Relaxed point defects in Na3NbSe4 (Fdd2)

Each is one defect in a periodic cell, named by the atoms that it adds and removes. Nearby atoms may have rearranged, and its site needn't be the most stable one. Unless it was free, the lattice is the bulk crystal's, which may come from another functional.

Se in place of one Na atom (Na47Nb16Se65, charge -3), loosely relaxed in r2SCAN+rVV10:
128
Lattice="14.0179 0 -4.0994 0 -14.7618 4.0994 0 0 -16.3977" pbc="T T T"
Se 12.465 -1.592 -18.45
Na 6.955 -0.088 -18.218
Nb 10.591 -0.152 -18.026
Na 11.376 -4.259 -17.451
Na 7.751 -3.737 -16.526
Se 9.188 -1.084 -16.306
Nb 10.443 -7.579 -16.058
Se 13.924 -4.578 -15.941
Na 4.465 -3.061 -15.368
Na 9.677 -11.563 -15.342
Se 9.698 -5.44 -15.228
Na 13.362 -11.088 -14.505
Na 6.992 -7.428 -14.491
Na 0.748 -3.618 -14.485
Se 11.907 -8.487 -14.376
Se 2.064 -6.306 -14.322
Se 12.835 -1.237 -14.111
Se 7.064 -11.945 -13.918
Se 7.107 -2.709 -13.906
Nb 13.824 -3.395 -13.844
Se 11.363 -12.766 -13.152
Se 2.781 -1.981 -13.191
Na 3.891 -11.99 -13.041
Na 10.19 -2.65 -12.871
Na 10.365 -6.531 -12.554
Na 3.637 -8.199 -12.537
Se 5.496 -6.014 -12.427
Na 0.206 -0.282 -12.445
Se 1.424 -10.057 -12.337
Se 8.559 -8.748 -12.345
Se 12.484 -4.629 -12.255
Na 0.065 -7.483 -12.187
Se 4.754 -14.717 -12.007
Nb 7.289 -10.734 -11.871
Se 13.92 -9.788 -11.86
Nb 6.766 -4.034 -11.903
Na 3.078 -4.406 -11.343
Se 5.134 -10.132 -10.961
Na 10.857 -10.003 -11.005
Se 8.893 -4.625 -10.882
Na 10.781 -13.927 -10.427
Se 1.381 -13.234 -10.393
Na 6.992 -7.336 -10.256
Se 5.532 -2.786 -10.339
Se 8.444 -12.078 -10.245
Se 12.327 -1.659 -10.197
Na 6.918 -0.175 -10.197
Na 6.986 -14.6 -10.078
Nb 3.372 -14.552 -9.997
Se 2.383 -7.319 -9.96
Se 11.589 -7.235 -9.833
Nb 10.498 -0.179 -9.832
Na 11.24 -4.14 -8.998
Se 11.979 -11.747 -8.942
Se 2.001 -3.219 -8.802
Na 2.579 -11.111 -8.679
Na 1.648 -0.344 -8.682
Na 6.299 -10.999 -8.394
Na 7.574 -3.687 -8.369
Se 4.705 -13.467 -8.344
Se 8.48 -8.943 -8.22
Na 0.034 -6.997 -8.244
Se 5.498 -5.81 -8.159
Se 8.975 -1.055 -8.165
Na 13.959 -7.584 -8.13
Nb 3.55 -7.181 -7.864
Se 9.309 -14.656 -7.823
Nb 10.38 -7.545 -7.773
Se 13.923 -4.748 -7.656
Se 4.68 -0.748 -7.414
Na 9.711 -11.451 -7.05
Se 4.303 -9.325 -7.011
Se 9.561 -5.437 -6.895
Se 1.282 -13.035 -6.534
Na 4.202 -3.652 -6.508
Na 13.396 -11.358 -6.382
Na 6.948 -7.431 -6.217
Se 2.093 -6.231 -6.171
Na 0.574 -3.617 -6.218
Se 12.382 -1.472 -6.236
Se 11.864 -8.545 -6.147
Nb 0.102 -11.145 -5.789
Se 4.251 -14.394 -5.699
Se 7.082 -11.942 -5.721
Nb 13.687 -3.41 -5.681
Se 7.037 -2.78 -5.572
Nb 3.459 -0.052 -5.48
Se 11.365 -12.833 -4.888
Na 3.659 -11.884 -4.702
Na 10.092 -2.8 -4.695
Se 2.422 -2.074 -4.552
Na 3.542 -8.191 -4.359
Na 13.995 -14.751 -4.346
Na 10.417 -6.591 -4.325
Na 13.916 0 -4.178
Se 8.565 -8.754 -4.113
Se 5.36 -5.952 -4.129
Se 1.377 -10.037 -4.03
Na 13.956 -7.259 -3.986
Se 12.555 -4.701 -3.976
Nb 7.298 -10.745 -3.687
Se 13.987 -10.159 -3.719
Nb 6.724 -4.046 -3.574
Na 10.93 -10.214 -2.85
Se 5.14 -10.107 -2.765
Se 8.858 -4.749 -2.666
Na 3.05 -4.58 -2.692
Na 10.586 -13.985 -2.252
Se 1.684 -13.327 -2.241
Na 3.391 -0.794 -2.112
Se 8.433 -12.085 -2.03
Na 6.92 -7.427 -2.041
Se 5.614 -2.689 -1.921
Na 7.026 -14.637 -1.801
Se 2.299 -7.423 -1.674
Se 11.712 -7.419 -1.711
Na 2.647 -10.782 -0.938
Se 12.134 -12.015 -0.709
Se 1.799 -2.751 -0.646
Na 6.282 -11.068 -0.202
Se 8.528 -8.984 -0.027
Se 5.44 -5.813 -0.004
Se 4.975 -13.7 0.178
Se 9.311 -14.742 0.423
Nb 3.534 -7.223 0.385
Se 4.31 -9.377 1.183
Se 1.515 -13.34 1.9
Nb 0.253 -11.377 2.431

Se in place of one Na atom (Na47Nb16Se65, charge +2, atomic moments summing to 0.6 μB), loosely relaxed in r2SCAN+rVV10:
128
Lattice="14.0179 0 -4.0994 0 -14.7618 4.0994 0 0 -16.3977" pbc="T T T"
Se 12.775 -1.405 -18.206
Nb 10.625 -0.103 -17.973
Na 11.423 -4.261 -17.397
Na 7.733 -3.783 -16.558
Se 9.168 -1.109 -16.354
Nb 10.468 -7.525 -16.019
Na 4.416 -3.2 -15.49
Na 9.632 -11.522 -15.45
Se 9.722 -5.379 -15.19
Na 13.205 -11.097 -14.513
Na 6.997 -7.41 -14.462
Na 0.825 -3.679 -14.517
Se 12.584 -1.311 -14.422
Se 11.92 -8.452 -14.332
Se 2.086 -6.321 -14.334
Se 7.064 -12.067 -13.9
Nb 13.799 -3.38 -13.921
Se 6.962 -2.733 -13.917
Na 4.027 -11.836 -13.309
Se 11.133 -12.662 -13.112
Na 10.013 -2.787 -13.071
Se 2.911 -2.101 -13.12
Na 3.589 -8.205 -12.506
Na 10.368 -6.578 -12.527
Se 8.565 -8.817 -12.352
Se 5.447 -5.983 -12.366
Se 12.538 -4.637 -12.328
Se 0.144 -0.217 -12.318
Na 0.071 -7.574 -12.172
Na 13.922 -7.248 -12.157
Se 1.474 -10.213 -12.115
Se 4.538 -14.636 -11.874
Nb 7.295 -10.789 -11.871
Nb 6.71 -4.007 -11.886
Se 9.324 0 -11.922
Se 13.931 -10.173 -11.819
Se 0.08 -4.613 -11.841
Se 5.144 -10.157 -10.97
Se 8.853 -4.63 -10.955
Na 10.837 -10.082 -10.833
Na 3.182 -4.693 -10.847
Na 10.632 -13.912 -10.412
Na 3.356 -0.867 -10.414
Na 6.993 -7.402 -10.261
Se 8.42 -12.07 -10.168
Se 5.561 -2.718 -10.212
Se 12.456 -1.64 -10.23
Na 7.007 -14.592 -10.093
Na 6.958 -0.18 -10.115
Se 1.241 -13.4 -9.984
Se 2.279 -7.443 -9.859
Se 11.695 -7.278 -9.854
Nb 10.557 -0.216 -9.855
Nb 3.403 -14.628 -9.784
Na 2.596 -10.513 -9.185
Na 11.321 -4.178 -9.107
Se 12.113 -11.961 -8.806
Se 1.897 -2.83 -8.819
Na 6.306 -10.99 -8.358
Na 7.652 -3.773 -8.358
Na 14.012 -0.007 -8.315
Se 8.58 -8.954 -8.2
Se 5.428 -5.818 -8.206
Se 9.089 -1.146 -8.171
Se 4.821 -13.628 -8.133
Na 13.983 -14.748 -8.048
Se 4.619 -0.028 -7.85
Nb 10.469 -7.533 -7.787
Nb 3.522 -7.224 -7.797
Se 13.983 -4.671 -7.62
Na 9.638 -11.528 -7.02
Se 4.308 -9.361 -6.982
Na 4.323 -3.308 -6.965
Se 9.642 -5.415 -6.944
Na 0.659 -3.677 -6.25
Se 1.416 -13.467 -6.201
Na 13.334 -11.088 -6.234
Na 6.999 -7.377 -6.245
Se 12.431 -1.402 -6.215
Se 11.947 -8.459 -6.115
Se 2.053 -6.3 -6.115
Se 7.007 -12.04 -5.662
Nb 0.217 -11.409 -5.701
Nb 13.712 -3.335 -5.654
Se 6.963 -2.697 -5.648
Na 9.975 -2.934 -5.093
Se 11.363 -12.845 -4.941
Na 3.996 -11.974 -4.867
Se 2.621 -1.925 -4.918
Na 3.619 -8.183 -4.318
Na 10.427 -6.569 -4.296
Se 8.597 -8.82 -4.166
Se 5.39 -5.911 -4.153
Se 1.479 -10.147 -4.102
Na 0.064 -7.557 -3.981
Na 13.937 -7.157 -3.994
Se 12.528 -4.531 -3.912
Se 9.546 -0.118 -3.699
Nb 7.314 -10.771 -3.646
Nb 6.688 -3.97 -3.631
Se 8.831 -4.652 -2.758
Se 5.176 -10.104 -2.738
Na 10.95 -10.143 -2.729
Na 3.069 -4.638 -2.653
Na 10.609 -13.948 -2.328
Na 3.42 -0.798 -2.317
Na 7.002 -7.376 -2.087
Na 7.023 -14.582 -2.048
Se 1.545 -13.127 -2.013
Se 8.462 -12.076 -1.963
Na 7.054 -0.181 -2.042
Se 5.579 -2.656 -1.925
Nb 3.434 -14.565 -1.656
Se 2.307 -7.473 -1.67
Se 11.726 -7.338 -1.678
Na 2.672 -10.582 -0.909
Se 12.179 -12.087 -0.683
Se 1.841 -2.651 -0.663
Na 6.329 -10.994 -0.161
Se 4.945 -13.651 -0.004
Se 8.554 -8.917 -0.03
Se 5.448 -5.836 -0.03
Nb 3.552 -7.247 0.388
Se 0.039 -10.067 0.562
Se 4.36 -9.366 1.241
Se 1.589 -13.345 1.973
Nb 0.307 -11.405 2.53
Na 0.001 -14.742 4.009

Se in place of one Na atom (Na47Nb16Se65, charge -2, atomic moments summing to 0.8 μB), loosely relaxed in r2SCAN+rVV10:
128
Lattice="14.0179 0 -4.0994 0 -14.7618 4.0994 0 0 -16.3977" pbc="T T T"
Se 12.478 -1.586 -18.45
Na 6.955 -0.073 -18.227
Nb 10.596 -0.149 -18.03
Na 11.388 -4.231 -17.419
Na 7.749 -3.731 -16.519
Se 9.189 -1.082 -16.311
Nb 10.439 -7.576 -16.057
Se 13.965 -4.58 -15.957
Na 9.67 -11.556 -15.33
Na 4.443 -3.094 -15.33
Se 9.698 -5.437 -15.219
Na 13.363 -11.086 -14.498
Na 6.987 -7.43 -14.485
Na 0.742 -3.602 -14.493
Se 11.905 -8.482 -14.378
Se 2.05 -6.298 -14.324
Se 12.801 -1.25 -14.157
Se 7.032 -11.945 -13.918
Nb 13.823 -3.394 -13.864
Se 7.076 -2.732 -13.899
Se 2.755 -1.949 -13.169
Se 11.36 -12.763 -13.145
Na 3.907 -11.99 -13.04
Na 10.194 -2.664 -12.892
Na 3.62 -8.213 -12.522
Na 10.386 -6.544 -12.55
Se 8.558 -8.758 -12.353
Se 5.466 -6.034 -12.414
Na 0.211 -0.287 -12.45
Se 1.426 -10.07 -12.321
Se 12.5 -4.632 -12.269
Na 0.066 -7.476 -12.194
Se 4.725 -14.735 -11.977
Nb 7.28 -10.735 -11.871
Se 13.917 -9.797 -11.886
Nb 6.76 -4.066 -11.901
Na 3.129 -4.445 -11.21
Na 10.864 -10.008 -11.022
Se 5.127 -10.131 -10.946
Se 8.891 -4.667 -10.898
Na 10.777 -13.919 -10.421
Se 1.41 -13.237 -10.388
Se 8.429 -12.079 -10.25
Na 7.005 -7.361 -10.269
Se 5.543 -2.815 -10.317
Se 12.348 -1.655 -10.229
Na 6.927 -0.195 -10.221
Na 7.011 -14.624 -10.056
Nb 3.386 -14.547 -9.961
Se 2.352 -7.382 -9.933
Se 11.627 -7.243 -9.832
Nb 10.516 -0.183 -9.849
Na 11.242 -4.127 -9.011
Se 11.995 -11.747 -8.946
Se 1.996 -3.159 -8.807
Na 2.586 -11.063 -8.701
Na 1.541 -0.316 -8.69
Se 4.741 -13.421 -8.352
Na 6.328 -10.959 -8.378
Na 7.599 -3.723 -8.376
Se 8.505 -8.943 -8.223
Na 0.003 -7.024 -8.207
Se 5.47 -5.841 -8.182
Se 9 -1.078 -8.186
Na 13.999 -7.552 -8.103
Se 9.327 -14.671 -7.843
Nb 10.404 -7.542 -7.777
Nb 3.536 -7.214 -7.847
Se 13.947 -4.719 -7.667
Se 4.702 -0.745 -7.435
Na 9.711 -11.441 -7.03
Se 4.3 -9.348 -6.973
Se 9.588 -5.434 -6.9
Se 1.311 -13.008 -6.59
Na 4.169 -3.658 -6.546
Na 13.4 -11.323 -6.379
Na 6.94 -7.44 -6.215
Se 2.083 -6.24 -6.165
Na 0.582 -3.613 -6.23
Se 12.401 -1.461 -6.237
Se 11.884 -8.535 -6.141
Nb 0.105 -11.142 -5.81
Se 7.069 -11.967 -5.719
Nb 13.691 -3.401 -5.686
Se 4.207 -14.445 -5.576
Se 7.034 -2.794 -5.588
Nb 3.448 -0.03 -5.505
Se 11.388 -12.841 -4.904
Na 3.615 -11.841 -4.697
Na 10.102 -2.789 -4.707
Se 2.43 -2.061 -4.597
Na 14.004 -14.754 -4.363
Na 3.537 -8.177 -4.343
Na 10.396 -6.606 -4.312
Se 1.375 -10.025 -4.051
Se 8.548 -8.776 -4.123
Se 5.358 -5.945 -4.124
Na 13.933 -7.267 -3.992
Se 12.554 -4.699 -4.003
Nb 7.284 -10.764 -3.685
Nb 6.717 -4.037 -3.579
Na 10.929 -10.217 -2.839
Se 5.123 -10.115 -2.768
Se 8.846 -4.735 -2.671
Na 3.048 -4.586 -2.665
Na 10.59 -13.976 -2.26
Se 1.675 -13.312 -2.256
Na 3.385 -0.809 -2.139
Se 8.429 -12.084 -2.018
Na 6.911 -7.439 -2.038
Se 5.607 -2.68 -1.928
Na 7.047 -14.632 -1.802
Se 2.291 -7.4 -1.673
Se 11.707 -7.403 -1.711
Na 2.64 -10.737 -0.985
Se 12.151 -12.02 -0.701
Se 1.804 -2.745 -0.647
Na 6.27 -11.051 -0.2
Na 13.916 -14.752 -0.08
Se 8.524 -8.984 -0.017
Se 5.424 -5.802 0.001
Se 4.956 -13.682 0.157
Se 9.317 -14.735 0.419
Se -0.001 -10.155 0.396
Nb 3.523 -7.214 0.39
Se 4.297 -9.364 1.186
Se 1.532 -13.354 1.921
Nb 0.267 -11.388 2.437

Se in place of one Nb atom (Na48Nb15Se65, charge +1), loosely relaxed in r2SCAN+rVV10:
128
Lattice="14.0179 0 -4.0994 0 -14.7618 4.0994 0 0 -16.3977" pbc="T T T"
Se 12.406 -1.722 -18.589
Nb 10.545 -0.273 -18.135
Na 11.322 -4.167 -17.223
Na 13.899 -0.112 -16.708
Na 7.645 -3.83 -16.492
Se 9.094 -1.213 -16.452
Se 8.636 -9.026 -16.367
Nb 10.498 -7.566 -15.93
Na 9.599 -11.67 -15.266
Na 4.337 -3.163 -15.184
Se 9.638 -5.465 -15.1
Na 13.22 -11.131 -14.542
Na 6.998 -7.412 -14.486
Na 0.678 -3.719 -14.529
Se 12.511 -1.369 -14.466
Se 2.037 -6.371 -14.406
Se 12.026 -8.429 -14.264
Nb 13.768 -3.347 -13.918
Se 7.016 -2.676 -13.873
Se 6.969 -12.096 -13.823
Se 11.354 -12.925 -13.189
Se 2.516 -1.855 -13.074
Na 3.868 -11.977 -12.886
Na 10.149 -2.736 -12.922
Na 3.61 -8.18 -12.509
Se 8.59 -8.842 -12.372
Na 10.41 -6.582 -12.441
Se 5.423 -5.926 -12.426
Se 1.39 -10.051 -12.269
Se 12.554 -4.637 -12.298
Na 0.074 -7.466 -12.152
Na 14.015 -7.135 -12.116
Nb 6.737 -3.991 -11.883
Nb 7.286 -10.78 -11.839
Se 13.673 -10.039 -11.8
Se 0.06 -4.603 -11.831
Se 4.53 -14.725 -11.738
Se 5.155 -10.113 -10.89
Se 8.86 -4.635 -10.906
Na 3.187 -4.65 -10.796
Na 10.807 -10.052 -10.65
Na 10.634 -13.949 -10.554
Na 7.174 -14.634 -10.531
Se 1.306 -13.177 -10.414
Na 3.37 -0.905 -10.352
Na 7.006 -7.359 -10.334
Se 12.454 -1.584 -10.274
Se 8.461 -12.06 -10.173
Se 5.573 -2.69 -10.24
Na 7.013 -0.155 -10.113
Se 2.298 -7.406 -9.886
Nb 10.569 -0.135 -9.911
Se 11.714 -7.17 -9.805
Nb 3.23 -14.449 -9.702
Na 2.484 -10.439 -9.217
Se 12.415 -12.154 -8.983
Na 11.348 -3.895 -8.793
Se 1.869 -2.751 -8.806
Na 7.667 -3.708 -8.35
Na 6.385 -10.937 -8.322
Se 8.568 -8.883 -8.266
Se 5.499 -5.772 -8.292
Na 13.842 -14.742 -8.167
Se 5.179 -13.704 -8.194
Se 9.103 -1.086 -8.234
Se 9.37 -14.681 -7.882
Nb 10.449 -7.461 -7.788
Nb 3.586 -7.158 -7.85
Se 4.743 -0.114 -7.818
Se 3.088 -12.997 -7.32
Se 4.349 -9.278 -7.019
Se 9.633 -5.373 -6.87
Na 4.291 -3.601 -6.676
Na 13.4 -11.111 -6.402
Na 9.661 -10.836 -6.33
Na 7.033 -7.279 -6.278
Na 0.635 -3.609 -6.289
Se 12.408 -1.507 -6.3
Se 2.17 -6.174 -6.158
Se 11.878 -8.511 -6.14
Se 0.372 -11.396 -5.931
Nb 13.749 -3.411 -5.712
Se 6.942 -12 -5.61
Se 7.013 -2.738 -5.614
Se 11.408 -12.785 -4.968
Se 2.622 -1.937 -4.888
Na 10.143 -2.825 -4.724
Na 3.917 -11.993 -4.524
Na 3.624 -8.207 -4.379
Se 1.37 -10.088 -4.255
Na 10.391 -6.596 -4.258
Se 8.58 -8.816 -4.151
Na 13.965 -0.069 -4.22
Se 5.414 -5.932 -4.141
Se 12.595 -4.768 -4.101
Na 13.936 -7.319 -4.007
Na 0.045 -7.52 -3.942
Nb 7.253 -10.748 -3.597
Se 13.943 -10.176 -3.628
Se 0.101 -4.662 -3.616
Nb 6.704 -3.986 -3.595
Se 8.83 -4.681 -2.673
Se 5.149 -10.061 -2.63
Na 10.811 -10.064 -2.455
Na 3.135 -4.733 -2.504
Na 10.616 -13.972 -2.339
Se 1.566 -13.201 -2.239
Na 3.39 -0.806 -2.249
Na 6.967 -0.185 -2.052
Se 8.431 -12.077 -1.974
Na 7.024 -7.381 -2.034
Na 7.077 -14.635 -1.94
Se 5.549 -2.681 -1.918
Nb 3.45 -14.622 -1.709
Se 2.266 -7.65 -1.722
Se 11.712 -7.291 -1.603
Se 12.136 -12.1 -0.687
Se 1.836 -2.706 -0.63
Na 2.683 -11.166 -0.38
Na 0.002 -14.736 -0.161
Na 6.345 -11.007 -0.095
Se 5.358 -5.858 -0.054
Se 4.867 -13.622 -0.023
Se 9.311 -14.757 0.305
Nb 3.503 -7.337 0.343
Se 4.364 -9.393 1.298
Se 1.594 -13.316 1.94
Nb 0.247 -11.401 2.495

Se in place of one Nb atom (Na48Nb15Se65, charge +3), loosely relaxed in r2SCAN+rVV10:
128
Lattice="14.0179 0 -4.0994 0 -14.7618 4.0994 0 0 -16.3977" pbc="T T T"
Se 12.437 -1.64 -18.63
Nb 10.557 -0.214 -18.138
Na 11.325 -4.097 -17.248
Na 7.616 -3.81 -16.54
Se 9.13 -1.264 -16.53
Na 13.766 -0.29 -16.537
Nb 10.459 -7.566 -16.055
Se 9.618 -5.47 -15.184
Na 9.598 -11.439 -15.016
Na 4.237 -3.861 -14.763
Na 13.122 -11.09 -14.51
Na 7.011 -7.442 -14.533
Na 0.646 -3.632 -14.541
Se 11.941 -8.439 -14.368
Se 2.09 -6.285 -14.445
Se 12.326 -1.442 -14.407
Nb 13.75 -3.308 -13.922
Se 6.914 -2.657 -13.944
Se 6.907 -12.161 -13.822
Na 3.94 -11.748 -13.283
Se 11.36 -12.889 -13.08
Na 10.056 -2.848 -13.061
Se 2.549 -1.612 -13.138
Na 3.52 -8.14 -12.565
Se 8.663 -8.959 -12.476
Na 10.437 -6.596 -12.541
Se 5.394 -5.923 -12.475
Se 12.595 -4.638 -12.291
Na 13.863 -0.086 -12.297
Na 0.053 -7.477 -12.155
Se 1.417 -10.229 -12.073
Nb 6.718 -3.991 -11.953
Nb 7.286 -10.822 -11.863
Se 13.907 -9.945 -11.86
Se 9.288 -0.106 -11.92
Se 0.168 -4.532 -11.843
Se 4.557 -14.174 -11.492
Se 5.203 -9.959 -11.007
Se 8.843 -4.673 -11.01
Na 10.788 -10.141 -10.797
Se 2.518 -14.739 -10.673
Na 10.379 -14.083 -10.561
Na 3.214 -4.635 -10.628
Na 7.076 -7.358 -10.398
Na 3.58 -0.764 -10.398
Se 5.556 -2.732 -10.268
Se 12.491 -1.582 -10.244
Se 8.314 -12.164 -10.137
Se 2.319 -7.324 -9.883
Se 11.793 -7.334 -9.904
Nb 10.564 -0.207 -9.872
Na 7.046 -0.351 -9.822
Na 6.625 -14.533 -9.331
Na 2.813 -10.13 -9.338
Se 1.598 -12.753 -9.218
Se 12.296 -12.206 -9.055
Na 11.439 -4.076 -8.988
Se 1.817 -2.515 -8.856
Na 6.35 -10.734 -8.424
Na 7.747 -3.772 -8.39
Se 8.646 -8.964 -8.293
Se 5.518 -5.723 -8.3
Na 0.024 -7.06 -8.078
Se 9.197 -1.182 -8.132
Nb 10.545 -7.565 -7.851
Nb 3.612 -7.098 -7.83
Se 4.805 -0.202 -7.693
Na 9.793 -11.688 -7.439
Se 5.281 -12.987 -6.958
Se 4.379 -9.219 -6.99
Se 9.728 -5.458 -6.991
Se 1.687 -13.332 -6.895
Na 4.362 -3.487 -6.672
Na 13.354 -11.176 -6.366
Na 7.071 -7.277 -6.348
Na 0.697 -3.559 -6.306
Se 12.435 -1.512 -6.337
Se 11.979 -8.554 -6.171
Se 2.176 -6.137 -6.148
Nb 0.3 -11.386 -5.953
Se 7.283 -12.23 -5.907
Nb 13.796 -3.384 -5.708
Se 7.097 -2.782 -5.655
Se 11.267 -12.768 -5.036
Na 10.148 -2.802 -4.764
Se 2.629 -1.917 -4.81
Na 3.764 -12.251 -4.56
Na 3.641 -8.148 -4.357
Se 1.488 -10.194 -4.285
Se 8.509 -8.909 -4.273
Na 10.418 -6.616 -4.346
Se 5.449 -5.935 -4.178
Se 12.607 -4.734 -4.115
Na 0.106 -7.513 -3.951
Na 13.948 -7.3 -4.026
Nb 7.203 -10.843 -3.781
Se 0.158 -4.652 -3.603
Nb 6.741 -3.994 -3.625
Se 5.086 -10.242 -2.857
Na 10.879 -10.123 -2.738
Se 8.865 -4.704 -2.707
Na 3.169 -4.655 -2.569
Na 10.632 -13.95 -2.352
Se 1.545 -13.22 -2.279
Na 3.447 -0.778 -2.18
Se 8.384 -12.085 -2.13
Na 7.175 -7.304 -2.128
Se 5.572 -2.68 -1.962
Na 7.045 -0.239 -2.007
Na 7.059 -14.668 -1.729
Nb 3.436 -14.616 -1.651
Se 2.296 -7.637 -1.725
Se 11.727 -7.315 -1.695
Na 2.709 -10.877 -0.754
Se 12.092 -12.035 -0.684
Se 1.889 -2.687 -0.597
Na 13.604 -14.709 -0.16
Na 6.358 -11.021 -0.18
Na 0.054 -14.758 -0.144
Se 8.591 -9.027 -0.091
Se 5.42 -5.914 -0.144
Se 4.785 -13.544 0.042
Se 9.341 -14.65 0.303
Nb 3.537 -7.324 0.315
Se 0.058 -10.195 0.524
Se 4.362 -9.408 1.243
Se 1.504 -13.429 2.129
Nb 0.256 -11.432 2.558

Se in place of one Nb atom (Na48Nb15Se65, charge -1), relaxed in r2SCAN+rVV10:
128
Lattice="14.0179 0 -4.0994 0 -14.7618 4.0994 0 0 -16.3977" pbc="T T T"
Se 12.455 -1.599 -18.487
Na 6.96 -0.091 -18.219
Nb 10.563 -0.186 -18.062
Na 11.365 -4.156 -17.321
Na 7.668 -3.705 -16.55
Se 5.428 -5.709 -16.377
Se 9.134 -1.13 -16.371
Se 4.851 -0.176 -16.073
Nb 10.454 -7.551 -16.005
Na 9.66 -11.585 -15.3
Se 9.665 -5.42 -15.175
Na 4.328 -3.023 -15.16
Na 13.308 -11.13 -14.496
Na 6.988 -7.375 -14.484
Na 0.701 -3.621 -14.529
Se 12.471 -1.405 -14.407
Se 11.925 -8.478 -14.328
Se 2.059 -6.296 -14.314
Se 7.014 -11.953 -13.918
Nb 13.754 -3.358 -13.897
Se 7.065 -2.738 -13.81
Se 11.36 -12.816 -13.138
Na 10.133 -2.757 -12.943
Se 2.468 -1.997 -12.934
Na 3.792 -12.245 -12.642
Na 3.608 -8.217 -12.538
Na 10.415 -6.571 -12.524
Na 0.108 -0.03 -12.496
Se 5.452 -5.971 -12.354
Na 0.081 -14.756 -12.267
Se 8.564 -8.768 -12.349
Se 12.584 -4.682 -12.255
Se 1.399 -10.081 -12.24
Na 13.987 -7.228 -12.17
Na 0.053 -7.507 -12.141
Nb 7.289 -10.741 -11.879
Se 13.979 -10.104 -11.811
Se 0.032 -4.612 -11.821
Nb 6.742 -4.023 -11.817
Na 3.086 -4.532 -11.032
Se 5.148 -10.11 -10.934
Na 10.897 -10.143 -10.924
Se 8.884 -4.686 -10.9
Na 10.619 -13.963 -10.49
Na 3.403 -0.791 -10.461
Se 1.646 -13.123 -10.32
Se 8.455 -12.067 -10.24
Na 6.977 -7.405 -10.236
Se 5.581 -2.73 -10.155
Se 12.473 -1.585 -10.243
Na 6.938 -0.171 -10.175
Na 6.954 -14.578 -10.016
Se 2.333 -7.409 -9.876
Se 11.71 -7.345 -9.859
Nb 10.567 -0.173 -9.851
Se 3.494 -14.649 -9.763
Na 11.375 -4.19 -9.149
Na 2.662 -10.697 -9.031
Se 12.139 -12.032 -8.87
Se 1.861 -2.718 -8.838
Na 6.286 -11.046 -8.398
Na 7.727 -3.772 -8.355
Se 8.56 -8.978 -8.205
Se 5.471 -5.805 -8.183
Se 9.089 -1.108 -8.193
Se 4.943 -13.607 -7.959
Se 9.348 -14.717 -7.823
Nb 10.463 -7.568 -7.801
Nb 3.558 -7.202 -7.808
Se 4.684 -0.045 -7.804
Se 14.015 -4.614 -7.737
Na 9.655 -11.589 -7.135
Na 4.378 -3.181 -7.092
Se 4.346 -9.332 -6.971
Se 9.691 -5.435 -6.968
Na 13.307 -11.143 -6.307
Na 6.998 -7.414 -6.265
Na 0.709 -3.619 -6.295
Se 1.527 -13.32 -6.223
Se 12.457 -1.406 -6.18
Se 11.924 -8.498 -6.12
Se 2.088 -6.272 -6.131
Se 7.027 -12.024 -5.716
Nb 0.258 -11.368 -5.698
Nb 13.737 -3.373 -5.707
Se 7.057 -2.779 -5.708
Se 11.334 -12.799 -4.915
Na 3.931 -12.031 -4.927
Se 2.685 -1.951 -4.892
Na 10.142 -2.75 -4.715
Na 3.601 -8.19 -4.329
Na 10.395 -6.579 -4.316
Se 5.459 -5.989 -4.153
Na 0.007 -0.012 -4.205
Na 0.007 -14.755 -4.102
Se 8.552 -8.802 -4.141
Se 12.583 -4.7 -4.061
Se 1.424 -10.071 -4.037
Na 13.971 -7.247 -3.966
Na 0.05 -7.507 -3.943
Nb 7.276 -10.777 -3.683
Nb 6.755 -4.027 -3.684
Se 14 -10.12 -3.638
Se 5.121 -10.158 -2.777
Na 10.893 -10.144 -2.733
Se 8.88 -4.661 -2.704
Na 3.143 -4.59 -2.726
Na 10.609 -13.967 -2.264
Na 3.43 -0.765 -2.202
Se 5.589 -2.688 -2.079
Se 1.535 -13.181 -2.044
Se 8.424 -12.085 -2.021
Na 6.983 -7.376 -2.02
Na 7.041 -14.649 -1.896
Se 2.319 -7.383 -1.681
Se 11.705 -7.331 -1.662
Nb 3.451 -14.579 -1.643
Na 2.639 -10.575 -0.942
Se 12.133 -12.02 -0.691
Se 1.862 -2.737 -0.686
Na 6.293 -11.009 -0.194
Se 4.916 -13.637 0.02
Se 8.56 -8.973 -0.012
Se 9.289 -14.727 0.388
Nb 3.549 -7.159 0.389
Se 4.359 -9.291 1.181
Se 1.546 -13.331 1.978
Nb 0.261 -11.376 2.484
